Relaxed structures: Fm-3m Al(100) on P42/mnm CrO2(100)

10 cells of Al(100) on 6 of CrO2(100), with [021] along [001]; the film is strained by −0.9% and −1.7% in the plane and +1.6% along its normal. The learned potential PET-MAD placed the film on the substrate, for up to three pairs of terminations. DFT then relaxed up to 6 Å on each side of the interface, with the rest of the substrate held and the rest of the film rigid, and the same atoms of each slab alone.

The strained slab of Fm-3m Al(100) alone (Al60), relaxed in r2SCAN+rVV10:
60
Lattice="8.7424 0 0 0 8.8125 0 0 0 24" pbc="T T F"
Al 6.079 0.641 7.023
Al 8.701 1.522 7.023
Al 2.582 2.404 7.023
Al 5.204 3.285 7.023
Al 7.827 4.166 7.023
Al 1.707 5.047 7.023
Al 4.33 5.928 7.023
Al 6.953 6.81 7.023
Al 0.833 7.691 7.023
Al 3.456 8.572 7.023
Al 1.708 0.641 9.016
Al 4.33 1.522 9.016
Al 6.953 2.404 9.016
Al 0.833 3.285 9.016
Al 3.456 4.166 9.016
Al 6.079 5.047 9.016
Al 8.701 5.929 9.016
Al 2.582 6.81 9.016
Al 5.204 7.691 9.016
Al 7.827 8.572 9.016
Al 6.079 0.641 11.046
Al 8.702 1.522 11.046
Al 2.582 2.404 11.046
Al 5.205 3.285 11.046
Al 7.827 4.166 11.046
Al 1.708 5.047 11.046
Al 4.331 5.929 11.046
Al 6.953 6.81 11.046
Al 0.834 7.691 11.046
Al 3.456 8.572 11.046
Al 1.708 0.641 13.018
Al 4.331 1.522 13.018
Al 6.954 2.404 13.018
Al 0.834 3.285 13.018
Al 3.457 4.166 13.018
Al 6.079 5.047 13.018
Al 8.702 5.929 13.018
Al 2.582 6.81 13.018
Al 5.205 7.691 13.018
Al 7.828 8.572 13.018
Al 6.076 0.64 15.054
Al 8.699 1.522 15.054
Al 2.579 2.403 15.054
Al 5.202 3.284 15.054
Al 7.824 4.165 15.054
Al 1.705 5.047 15.054
Al 4.327 5.928 15.054
Al 6.95 6.809 15.054
Al 0.831 7.69 15.054
Al 3.453 8.572 15.054
Al 1.705 0.64 17.103
Al 4.328 1.521 17.103
Al 6.951 2.402 17.103
Al 0.831 3.283 17.103
Al 3.454 4.165 17.103
Al 6.077 5.046 17.103
Al 8.699 5.927 17.103
Al 2.58 6.808 17.103
Al 5.202 7.69 17.103
Al 7.825 8.571 17.103
